Relaxed structures from a DFT study of interstitial H near the interface of amorphous Al2O3 on amorphous InGaZn4O7

They can include metastable forms and reference structures, such as a clean host or a free molecule. Learned potentials proposed many of the starting structures, and made any amorphous part.

A periodic cell (Al52Ga11HIn11O155Zn44, charge -1), relaxed in r2SCAN:
274
Lattice="11 0 0 0 11 0 0 0 25.5228" pbc="T T T"
Al 3.615 1.351 0.045
Zn 3.553 4.389 0.049
Zn 0.547 1.323 0.204
O 5.502 3.873 0.177
O 8.556 7.75 0.177
Al 10.678 4.571 0.349
Zn 2.241 6.965 0.377
Zn 10.511 7.897 0.448
Zn 5.077 8.632 0.381
Ga 6.644 0.502 0.518
O 7.008 9.733 0.579
In 7.559 5.815 0.672
O 3.198 8.838 0.793
Zn 8.608 2.307 1.441
O 2.977 5.597 1.442
O 5.994 7.197 1.435
O 3.933 1.871 1.706
O 10.413 1.552 1.831
O 6.861 1.366 2.127
O 7.739 3.982 2.068
O 10.838 4.465 2.139
O 0.853 7.598 2.089
In 7.731 8.45 2.121
In 5.677 3.191 2.284
Zn 4.444 6.516 2.391
Zn 1.335 5.699 2.58
O 8.667 6.592 2.565
Zn 2.343 8.896 2.63
Zn 10.713 10.885 2.795
O 9.523 9.36 2.941
O 1.655 10.676 3.005
Ga 3.025 0.947 3.05
Zn 0.31 2.77 3.169
O 4.836 4.87 3.329
Zn 10.459 7.678 3.53
In 8.912 4.813 3.649
O 3.771 7.906 3.622
O 6.93 9.589 3.644
O 2.137 2.429 3.799
O 4.383 10.978 3.808
Zn 6.285 0.625 3.855
O 5.476 2.511 4.383
O 1.925 5.467 4.442
Zn 5.247 8.947 4.442
Ga 8.623 10.024 4.589
O 10.166 3.355 4.703
In 3.389 3.841 4.686
O 10.252 0.168 4.776
Zn 5.705 5.74 4.84
O 0.883 8.355 4.843
O 9.925 6.288 5.027
Zn 2.575 7.307 5.075
O 7.532 5.011 5.282
Zn 0.953 10.294 5.263
O 7.651 0.446 5.351
O 6.313 7.384 5.554
Zn 4.275 0.522 5.688
In 0.348 4.823 5.744
O 8.894 8.63 5.76
Zn 9.399 1.591 5.902
Ga 8.085 6.865 5.902
O 2.421 0.234 6.139
O 4.628 4.651 6.103
In 6.424 3.228 6.199
O 5.056 9.77 6.193
O 1.829 3.591 6.61
In 10.703 7.926 6.608
O 3.236 7.753 6.823
Zn 6.63 10.818 6.918
O 5.368 1.462 7.019
Zn 1.519 1.656 6.977
O 8.166 2.453 7.167
Zn 5.347 8.182 7.26
O 0.549 6.157 7.419
O 0.725 9.534 7.374
Zn 2.801 9.619 7.398
O 10.692 1.523 7.532
O 8.71 6.902 7.708
Zn 4.666 5.131 7.984
O 6.231 4.053 8.222
Zn 2.326 6.8 8.201
O 6.729 9.592 8.405
Zn 9.7 2.876 8.537
Ga 1.975 3.835 8.486
O 5.577 6.771 8.531
Zn 4.244 1.194 8.576
Zn 10.998 10.87 8.56
O 2.532 2.092 8.775
Zn 6.996 2.398 8.848
Zn 7.288 5.651 8.831
O 3.825 10.308 8.914
Zn 10.236 5.748 8.975
O 3.082 5.147 9.076
In 8.336 8.505 9.169
O 8.78 4.487 9.303
O 0.392 4.002 9.383
O 9.453 10.2 9.604
O 2.316 7.723 9.83
O 5.689 1.381 9.933
O 8.568 2.09 10.12
O 10.397 7.3 10.128
Zn 5.657 10.199 10.058
O 1.101 10.961 10.159
O 7.51 7.065 10.416
Zn 5.512 7.269 10.407
In 2.793 9.592 10.67
Ga 8.486 0.379 10.771
In 2.091 1.687 10.869
Ga 1.016 7.273 11.028
Ga 8.471 3.792 11.105
O 3.619 3.197 11.236
Zn 3.435 5.12 11.22
O 4.72 8.829 11.229
Zn 10.72 9.94 11.293
O 7.174 10.272 11.292
Ga 5.328 2.487 11.376
O 6.633 3.844 11.401
Zn 0.434 4.413 11.363
O 9.678 5.15 11.695
O 3.27 0.27 11.836
Zn 8.948 7.024 11.767
O 4.935 6.111 11.931
O 1.681 5.796 12.02
O 1.143 8.829 11.993
O 9.741 0.406 12.108
O 0.719 2.662 12.095
O 9.373 8.72 12.611
Zn 6.427 5.261 12.815
Ga 10.213 1.912 12.974
O 8.837 3.158 12.994
Zn 4.707 7.824 12.978
Zn 7.698 9.629 13.048
O 5.255 1.712 13.068
H 7.542 1.148 13.196
Al 3.902 0.548 13.428
O 8.008 6.22 13.593
Zn 9.553 5.07 13.699
Zn 10.992 8.674 13.675
O 2.991 7.543 13.86
Ga 7.34 2.415 14.047
Al 1.98 6.068 14.027
Zn 1.519 2.829 14.136
Zn 4.328 3.127 14.144
O 6.287 8.27 14.095
O 2.863 4.468 14.204
O 0.302 6.858 14.252
O 4.189 10.002 14.318
O 2.973 1.611 14.395
O 6.319 4.004 14.36
O 0.015 1.45 14.495
O 10.993 4.183 14.457
O 7.228 10.464 14.732
O 1.24 9.771 14.752
Al 2.81 8.952 14.899
Al 7.575 7.319 14.952
Al 5.72 9.723 15.269
Al 0.374 0.124 15.526
O 7.866 1.875 15.824
O 8.98 7.939 15.834
Al 8.135 0.164 16.012
Al 5.969 4.759 16.04
O 4.426 5.702 16.04
O 1.864 5.991 16.003
Al 0.249 6.766 16.028
O 9.76 10.491 15.995
Al 3.045 4.448 16.14
O 4.633 3.236 16.16
Al 10.92 3.961 16.172
O 1.598 3.299 16.31
O 6.906 6.359 16.255
O 3.154 8.446 16.546
O 5.323 0.155 16.563
O 10.144 5.553 16.675
O 6.158 8.826 16.731
O 0.964 0.571 17.044
O 7.431 4.169 17.007
O 0.358 8.244 17.036
Al 9.756 9.009 16.954
Al 4.887 1.776 17.12
O 9.941 3.003 17.215
Al 3.53 6.501 17.411
Al 1.679 2.021 17.527
Al 8.049 2.578 17.491
Al 8.563 5.413 17.546
O 7.724 10.883 17.742
Al 6.428 7.44 17.819
Al 1.936 8.684 17.805
O 3.334 1.552 17.97
O 3.125 4.743 17.951
Al 6.051 10.194 17.971
O 6.218 2.319 18.22
O 5.023 6.58 18.477
O 7.782 6.601 18.618
O 2.431 7.228 18.619
O 9.535 9.413 18.683
O 1.142 2.937 18.947
O 2.209 10.045 18.851
O 8.882 1.851 18.985
Al 10.245 3.087 19.072
O 9.165 4.558 19.114
O 6.057 8.814 19.14
Al 8.942 0.099 19.211
O 5.081 0.099 19.327
Al 3.329 0.343 19.258
Al 2.535 4.187 19.491
Al 5.762 3.086 19.718
O 3.966 3.104 20.125
O 6.459 4.678 20.078
O 1.146 5.302 20.063
Al 5.199 5.919 20.099
Al 10.025 8.478 20.077
Al 8.191 5.609 20.168
O 0.749 8.402 20.189
O 10.693 0.241 20.293
Al 2.036 6.968 20.331
Al 1.189 10.141 20.438
O 9.379 6.96 20.494
Al 5.07 8.628 20.59
O 7.782 10.834 20.568
O 3.574 5.575 20.652
Al 6.112 0.321 20.825
O 2.467 0.408 20.812
O 10.531 3.031 20.931
O 3.335 8.331 20.992
O 5.927 2.042 21.147
O 5.862 7.135 21.224
Al 0.564 4.37 21.413
Al 10.748 1.436 21.666
O 9.515 9.173 21.652
O 5.328 9.98 21.677
Al 4.293 2.612 21.852
O 2.172 3.771 22.049
O 8.353 5.545 22.046
O 1.836 6.639 22.148
Al 9.029 7.292 22.204
Al 8.421 10.493 22.235
O 0.966 10.053 22.392
O 9.246 1.138 22.543
Al 3.279 5.327 22.514
Al 2.359 0.313 22.6
O 3.975 1.142 22.791
O 4.716 4.07 22.825
Al 2.98 8.063 22.759
O 1.071 1.613 22.937
O 6.857 0.307 23.043
O 10.779 4.81 22.963
O 7.634 7.926 23.028
Al 5.975 7.205 23.104
O 4.208 6.815 23.186
Al 8.951 4.574 23.349
O 10.435 7.487 23.296
O 7.548 3.369 23.413
Al 10.624 9.301 23.39
Al 5.086 10.565 23.396
O 3.273 9.838 23.502
Al 7.909 1.653 23.574
Al 0.819 6.35 23.665
Al 1.638 3.258 23.77
O 8.978 9.943 23.904
Al 6.034 4.205 24.015
O 2.272 5.086 24.099
O 5.755 8.858 24.108
O 6.529 5.867 24.233
O 1.937 7.862 24.236
Al 7.703 8.892 24.56
O 3.016 2.736 24.758
Al 2.121 9.566 25.017
O 5.046 0.41 25.102
O 0.389 3.152 25.107
O 9.069 4.726 25.134
O 0.297 9.532 25.109
O 8.027 1.476 25.3
O 0.338 6.138 25.435
O 2.172 0.321 25.494

A periodic cell (Al52Ga11HIn11O155Zn44, charge -1), relaxed in r2SCAN:
274
Lattice="11 0 0 0 11 0 0 0 25.5228" pbc="T T T"
Al 3.629 1.362 0.035
Zn 3.567 4.409 0.044
Zn 0.559 1.328 0.213
O 5.521 3.897 0.166
O 8.565 7.754 0.168
Al 10.692 4.581 0.347
Zn 2.234 6.99 0.395
Zn 10.518 7.908 0.446
Zn 5.088 8.637 0.374
Ga 6.652 0.506 0.517
O 7.014 9.736 0.572
In 7.569 5.817 0.664
O 3.211 8.853 0.791
Zn 8.62 2.305 1.437
O 2.984 5.609 1.437
O 6.006 7.199 1.425
O 3.951 1.877 1.694
O 10.421 1.551 1.83
O 6.874 1.367 2.124
O 7.761 3.99 2.057
O 10.854 4.474 2.135
O 0.867 7.604 2.081
In 7.74 8.454 2.117
In 5.698 3.204 2.27
Zn 4.451 6.53 2.386
Zn 1.35 5.704 2.593
O 8.693 6.602 2.561
Zn 2.351 8.906 2.642
Zn 10.728 10.886 2.812
O 9.526 9.366 2.936
Ga 3.035 0.953 3.035
O 1.668 10.69 2.967
Zn 0.326 2.773 3.157
O 4.848 4.882 3.314
Zn 10.461 7.678 3.524
In 8.934 4.82 3.645
O 3.776 7.909 3.627
O 6.929 9.589 3.638
O 2.151 2.433 3.791
O 4.385 10.99 3.813
Zn 6.285 0.638 3.864
O 5.503 2.534 4.353
O 1.943 5.46 4.45
Zn 5.258 8.944 4.453
Ga 8.617 10.016 4.592
O 10.183 3.347 4.689
In 3.412 3.835 4.668
O 10.251 0.154 4.782
Zn 5.702 5.751 4.833
O 0.89 8.349 4.831
O 9.957 6.267 5.035
Zn 2.584 7.313 5.091
O 7.538 5.033 5.257
Zn 0.925 10.271 5.329
O 7.646 0.435 5.363
O 6.301 7.387 5.571
Zn 4.237 0.491 5.695
In 0.374 4.79 5.749
O 8.898 8.601 5.736
Zn 9.415 1.592 5.891
Ga 8.073 6.856 5.909
O 4.621 4.663 6.092
O 2.404 0.199 6.19
In 6.429 3.232 6.175
O 5.053 9.765 6.2
O 1.845 3.566 6.646
In 10.701 7.875 6.594
O 3.225 7.757 6.849
Zn 6.603 10.832 6.93
O 5.336 1.476 6.972
Zn 1.544 1.636 7.041
O 8.203 2.503 7.12
Zn 5.329 8.184 7.272
O 0.565 6.123 7.43
O 0.702 9.491 7.365
O 10.697 1.497 7.526
Zn 2.776 9.61 7.494
O 8.718 6.899 7.717
Zn 4.662 5.121 7.981
O 6.251 4.08 8.169
Zn 2.347 6.756 8.217
O 6.695 9.597 8.416
Zn 9.746 2.867 8.546
Ga 1.982 3.813 8.521
O 5.557 6.769 8.539
Zn 10.967 10.832 8.54
Zn 4.283 1.23 8.59
Zn 7.083 2.457 8.808
O 2.551 2.086 8.856
Zn 7.281 5.639 8.862
Zn 10.209 5.693 8.935
O 3.815 10.35 8.989
O 3.108 5.102 9.136
In 8.282 8.505 9.171
O 8.753 4.45 9.339
O 0.381 3.98 9.386
O 9.48 10.127 9.623
O 5.825 1.408 9.812
O 2.321 7.745 9.808
O 8.652 2.041 10.091
Zn 5.672 10.261 10.108
O 1.093 10.918 10.102
O 10.407 7.119 10.212
O 7.489 7.05 10.422
Zn 5.462 7.269 10.398
In 2.788 9.583 10.743
Ga 8.579 0.353 10.789
In 2.068 1.603 10.946
Ga 1.063 7.194 11.006
Ga 8.414 3.66 11.136
Zn 3.504 4.949 11.282
O 4.73 8.839 11.261
Zn 10.797 9.951 11.339
O 7.225 10.293 11.301
O 3.701 3.018 11.421
O 6.582 3.781 11.378
Zn 0.392 4.38 11.36
Ga 5.423 2.229 11.461
H 4.839 0.533 11.74
Zn 8.964 6.947 11.727
O 9.599 4.949 11.814
O 4.929 6.098 11.932
O 1.718 5.721 12.013
O 1.121 8.717 12.003
O 0.707 2.652 12.126
O 2.678 0.072 12.216
O 9.79 0.376 12.166
O 9.384 8.639 12.629
Zn 6.471 5.263 12.744
O 8.535 2.671 12.92
Zn 4.75 7.821 12.989
Zn 7.75 9.591 13.023
Ga 10.221 1.929 13.087
Al 3.996 0.486 13.312
O 5.708 1.786 13.355
O 8.02 6.242 13.584
Zn 0.006 8.591 13.663
Zn 9.681 5.285 13.771
O 3.01 7.529 13.849
Al 2.018 6.057 13.988
Zn 1.622 2.693 14.112
Zn 4.407 3.212 14.116
O 6.347 8.32 14.098
Ga 7.202 2.534 14.181
O 2.815 4.44 14.198
O 0.24 6.687 14.206
O 3.232 1.668 14.318
O 4.237 9.982 14.325
O 0.198 1.295 14.445
O 10.648 3.818 14.388
O 6.295 4.188 14.398
O 7.26 10.61 14.628
O 1.232 9.614 14.827
Al 7.598 7.323 14.945
Al 2.865 8.928 14.906
Al 5.791 9.787 15.238
Al 0.403 0.013 15.541
O 7.864 1.903 15.806
O 9.059 7.867 15.82
Al 8.158 0.188 15.988
O 4.389 5.743 16.015
O 1.839 5.998 15.955
Al 0.219 6.731 16.025
O 9.755 10.453 15.986
Al 10.826 3.825 16.106
Al 3.011 4.466 16.121
Al 5.939 4.828 16.075
O 4.643 3.293 16.178
O 1.554 3.277 16.252
O 6.896 6.403 16.262
O 5.356 0.184 16.551
O 10.131 5.461 16.601
O 3.189 8.421 16.565
O 6.314 8.903 16.701
O 0.975 0.536 17.044
O 7.422 4.18 17.013
Al 9.761 8.979 16.962
Al 4.875 1.804 17.091
O 0.354 8.194 17.069
O 9.912 2.913 17.24
Al 3.542 6.524 17.404
Al 1.661 2.013 17.505
Al 8.01 2.568 17.529
Al 8.568 5.414 17.533
O 7.754 10.98 17.732
Al 6.451 7.482 17.804
Al 1.945 8.673 17.809
O 3.325 1.557 17.939
O 3.097 4.76 17.922
Al 6.086 10.249 17.965
O 6.204 2.332 18.211
O 5.052 6.581 18.447
O 7.808 6.627 18.598
O 2.448 7.225 18.625
O 9.514 9.427 18.674
O 2.234 10.044 18.843
O 1.136 2.943 18.919
O 8.835 1.898 19.068
Al 10.238 3.091 19.083
O 9.193 4.586 19.094
O 6.029 8.838 19.099
Al 8.954 0.134 19.225
Al 3.341 0.358 19.243
O 5.096 0.131 19.324
Al 2.53 4.193 19.463
Al 5.762 3.102 19.714
O 3.963 3.119 20.1
O 6.474 4.695 20.06
O 1.159 5.303 20.063
Al 5.215 5.938 20.082
Al 10.03 8.5 20.069
Al 8.21 5.628 20.154
O 0.755 8.415 20.169
O 10.698 0.254 20.271
Al 2.049 6.972 20.331
Al 1.204 10.15 20.425
O 9.386 6.981 20.484
O 3.591 5.592 20.639
Al 5.067 8.651 20.573
O 7.778 10.826 20.561
Al 6.118 0.347 20.84
O 2.47 0.428 20.796
O 10.554 3.039 20.93
O 3.336 8.345 20.986
O 5.92 2.068 21.145
O 5.874 7.162 21.199
Al 0.59 4.372 21.417
O 9.531 9.19 21.647
Al 10.758 1.441 21.663
O 5.325 9.995 21.666
Al 4.271 2.636 21.841
O 2.204 3.768 22.045
O 8.377 5.553 22.033
O 1.849 6.647 22.142
Al 9.046 7.301 22.197
Al 8.423 10.495 22.229
O 0.97 10.072 22.375
O 9.252 1.141 22.53
Al 3.298 5.34 22.507
Al 2.365 0.326 22.59
O 3.977 1.156 22.778
O 4.729 4.088 22.811
Al 2.992 8.074 22.756
O 1.079 1.626 22.93
O 6.859 0.323 23.018
O 10.8 4.813 22.961
O 7.647 7.942 23.011
Al 5.989 7.221 23.086
O 4.225 6.829 23.169
Al 8.968 4.583 23.341
O 10.452 7.497 23.285
O 7.563 3.38 23.4
Al 10.633 9.313 23.382
Al 5.089 10.574 23.388
O 3.279 9.848 23.492
Al 7.916 1.663 23.563
Al 0.837 6.361 23.664
Al 1.654 3.269 23.772
O 8.983 9.953 23.899
Al 6.049 4.219 24
O 2.286 5.096 24.088
O 5.766 8.868 24.096
O 6.548 5.881 24.211
O 1.954 7.87 24.233
Al 7.712 8.897 24.555
O 3.038 2.753 24.751
Al 2.133 9.576 25.013
O 5.058 0.42 25.088
O 0.408 3.16 25.111
O 9.084 4.735 25.124
O 0.309 9.54 25.097
O 8.03 1.483 25.288
O 0.347 6.149 25.427
O 2.184 0.335 25.472

A periodic cell (Al52Ga11HIn11O155Zn44, net moment 1 μB), relaxed in r2SCAN:
274
Lattice="11 0 0 0 11 0 0 0 25.5228" pbc="T T T"
Al 3.615 1.356 0.049
Zn 3.558 4.397 0.048
Zn 0.549 1.334 0.212
O 5.511 3.897 0.174
O 8.555 7.756 0.172
Al 10.676 4.582 0.352
Zn 2.242 6.971 0.378
Zn 10.51 7.907 0.448
Zn 5.08 8.638 0.38
Ga 6.64 0.505 0.511
O 6.999 9.734 0.58
In 7.555 5.818 0.668
O 3.199 8.844 0.791
Zn 8.614 2.31 1.427
O 2.985 5.604 1.444
O 6.002 7.201 1.43
O 3.946 1.88 1.706
O 10.419 1.561 1.84
O 6.866 1.373 2.118
O 7.754 3.985 2.073
O 10.845 4.476 2.142
O 0.862 7.607 2.093
In 7.741 8.455 2.122
In 5.691 3.2 2.28
Zn 4.456 6.521 2.388
Zn 1.345 5.706 2.584
O 8.683 6.601 2.564
Zn 2.354 8.902 2.633
Zn 10.726 10.899 2.807
O 9.536 9.37 2.952
O 1.672 10.684 3.034
Ga 3.044 0.957 3.055
Zn 0.331 2.784 3.17
O 4.87 4.883 3.334
Zn 10.48 7.692 3.541
In 8.939 4.825 3.647
O 3.788 7.911 3.623
O 6.945 9.584 3.656
Zn 6.314 0.618 3.839
O 2.159 2.44 3.807
O 4.406 10.982 3.805
O 5.471 2.508 4.395
O 1.947 5.469 4.447
Zn 5.246 8.971 4.441
Ga 8.648 10.023 4.599
O 10.201 3.373 4.712
In 3.424 3.852 4.678
O 10.284 0.171 4.795
Zn 5.738 5.765 4.842
O 0.921 8.377 4.851
O 9.951 6.307 5.042
Zn 2.601 7.304 5.08
O 7.667 0.447 5.345
O 7.561 5.024 5.284
Zn 1.015 10.323 5.252
O 6.358 7.399 5.574
Zn 4.323 0.576 5.673
In 0.378 4.837 5.755
O 8.93 8.647 5.79
Zn 9.445 1.591 5.905
Ga 8.133 6.875 5.926
O 4.654 4.668 6.104
O 2.472 0.276 6.153
In 6.46 3.251 6.181
O 5.03 9.776 6.206
In 10.753 7.965 6.619
O 1.855 3.603 6.651
O 3.283 7.724 6.829
Zn 6.644 10.8 6.89
O 5.421 1.469 7.045
Zn 1.548 1.673 6.997
O 8.216 2.48 7.134
Zn 5.388 8.16 7.244
O 0.589 6.18 7.431
O 0.81 9.541 7.408
Zn 2.894 9.621 7.356
O 10.737 1.511 7.57
O 8.754 6.917 7.745
Zn 4.693 5.121 7.987
O 6.259 4.036 8.22
Zn 2.368 6.806 8.223
O 6.756 9.583 8.379
Zn 9.73 2.886 8.526
Ga 1.993 3.848 8.516
O 5.604 6.76 8.541
Zn 4.25 1.202 8.567
Zn 0.085 10.866 8.609
Zn 7.015 2.344 8.78
Zn 7.311 5.633 8.847
O 2.579 2.129 8.879
Zn 10.249 5.745 8.937
O 3.863 10.314 8.918
O 3.128 5.135 9.133
In 8.343 8.53 9.212
O 8.806 4.482 9.33
O 0.41 4.024 9.401
O 9.549 10.173 9.648
O 2.359 7.742 9.846
O 5.71 1.369 9.931
O 8.602 2.051 10.047
Zn 5.677 10.197 10.01
O 10.433 7.17 10.242
O 1.178 10.982 10.244
O 7.532 7.046 10.43
Zn 5.527 7.272 10.401
In 2.847 9.619 10.682
Ga 8.552 0.37 10.798
In 2.157 1.707 10.969
Ga 1.079 7.272 11.047
Ga 8.439 3.688 11.088
Zn 3.47 5.112 11.219
O 4.761 8.843 11.24
O 7.285 10.076 11.182
O 6.617 3.896 11.348
Ga 5.422 2.47 11.38
Zn 0.418 4.407 11.361
Zn 10.79 9.987 11.376
O 3.719 3.187 11.492
Zn 8.99 6.943 11.737
O 3.492 0.322 11.817
O 9.617 4.951 11.825
H 7.128 0.865 11.912
O 4.941 6.139 11.946
O 1.704 5.778 12.037
O 1.199 8.825 12.03
O 0.715 2.662 12.136
O 9.759 0.405 12.177
O 9.421 8.64 12.641
Zn 6.478 5.31 12.761
O 8.488 2.705 12.91
Zn 4.732 7.846 12.975
Zn 7.757 9.545 13.018
Ga 10.185 1.965 13.1
O 5.595 1.666 13.17
Al 4.083 0.544 13.434
O 8.009 6.233 13.608
Zn 0.031 8.599 13.681
Zn 9.672 5.277 13.783
O 3.009 7.538 13.871
Al 2 6.079 14.016
Ga 7.121 2.462 14.115
Zn 1.543 2.726 14.14
Zn 4.301 3.262 14.057
O 6.343 8.322 14.094
O 2.731 4.442 14.217
O 0.221 6.688 14.217
O 3.148 1.673 14.297
O 6.185 4.096 14.331
O 4.226 9.991 14.333
O 0.184 1.258 14.41
O 10.587 3.767 14.393
O 7.219 10.634 14.576
O 1.247 9.639 14.827
Al 2.86 8.922 14.941
Al 7.574 7.311 14.968
Al 5.791 9.767 15.241
Al 0.369 0.009 15.547
O 7.795 1.895 15.755
O 9.043 7.831 15.838
O 9.715 10.426 15.946
Al 8.129 0.186 15.959
O 4.342 5.704 16.008
O 1.813 6.012 15.978
Al 0.18 6.724 16.043
O 4.587 3.253 16.142
Al 10.768 3.795 16.118
Al 2.959 4.447 16.139
Al 5.892 4.788 16.051
O 6.816 6.383 16.232
O 1.498 3.265 16.263
O 5.332 0.172 16.538
O 10.101 5.434 16.594
O 3.185 8.42 16.589
O 6.361 8.908 16.692
O 7.393 4.161 16.973
Al 9.73 8.973 16.965
O 0.903 0.539 17.057
Al 4.833 1.791 17.094
O 0.333 8.203 17.061
O 9.848 2.877 17.238
Al 3.507 6.5 17.408
Al 1.615 2.001 17.526
Al 7.958 2.537 17.518
Al 8.54 5.379 17.538
O 7.736 0.022 17.711
Al 6.416 7.467 17.794
Al 1.921 8.661 17.828
O 3.284 1.539 17.934
O 3.064 4.734 17.93
Al 6.078 10.255 17.968
O 6.16 2.339 18.196
O 5.019 6.565 18.437
O 7.776 6.61 18.571
O 2.415 7.204 18.627
O 9.475 9.435 18.666
O 2.214 10.044 18.84
O 1.089 2.941 18.925
O 8.779 1.907 19.09
Al 10.191 3.08 19.101
O 9.163 4.581 19.092
O 5.981 8.83 19.075
Al 8.936 0.145 19.235
O 5.085 0.139 19.319
Al 3.324 0.352 19.251
Al 2.501 4.187 19.483
Al 5.735 3.099 19.713
O 3.935 3.106 20.102
O 6.447 4.693 20.052
O 1.127 5.299 20.071
Al 5.185 5.934 20.08
O 0.724 8.415 20.149
Al 9.996 8.507 20.063
Al 8.178 5.627 20.153
O 10.671 0.259 20.263
Al 2.017 6.966 20.336
Al 1.177 10.149 20.424
O 9.337 6.993 20.47
O 3.563 5.582 20.638
Al 5.037 8.647 20.568
O 7.752 10.811 20.554
O 2.445 0.427 20.794
Al 6.099 0.347 20.854
O 10.521 3.037 20.943
O 3.306 8.341 20.981
O 5.903 2.07 21.143
O 5.851 7.16 21.189
Al 0.559 4.369 21.427
O 9.514 9.191 21.645
Al 10.737 1.436 21.67
O 5.295 9.989 21.661
Al 4.256 2.633 21.845
O 2.177 3.767 22.048
O 8.362 5.55 22.028
O 1.825 6.645 22.145
Al 9.023 7.3 22.193
Al 8.399 10.488 22.228
O 0.947 10.071 22.365
O 9.228 1.133 22.525
Al 3.277 5.337 22.511
Al 2.345 0.323 22.587
O 3.959 1.151 22.774
O 4.709 4.085 22.815
Al 2.969 8.073 22.755
O 1.06 1.619 22.938
O 6.833 0.324 23.004
O 10.778 4.816 22.971
O 7.626 7.942 23.008
Al 5.969 7.221 23.085
O 4.205 6.83 23.163
Al 8.946 4.584 23.346
O 10.43 7.496 23.282
O 7.544 3.38 23.402
Al 10.612 9.313 23.381
Al 5.066 10.571 23.389
O 3.253 9.85 23.495
Al 7.896 1.662 23.557
Al 0.813 6.36 23.666
Al 1.638 3.266 23.778
O 8.96 9.951 23.898
Al 6.031 4.22 24.004
O 2.272 5.094 24.095
O 5.747 8.87 24.097
O 6.531 5.882 24.211
O 1.935 7.868 24.235
Al 7.695 8.893 24.557
O 3.02 2.742 24.758
Al 2.116 9.574 25.02
O 5.042 0.419 25.09
O 0.391 3.162 25.114
O 9.066 4.733 25.131
O 0.292 9.542 25.095
O 8.018 1.479 25.284
O 0.336 6.15 25.435
O 2.171 0.326 25.512
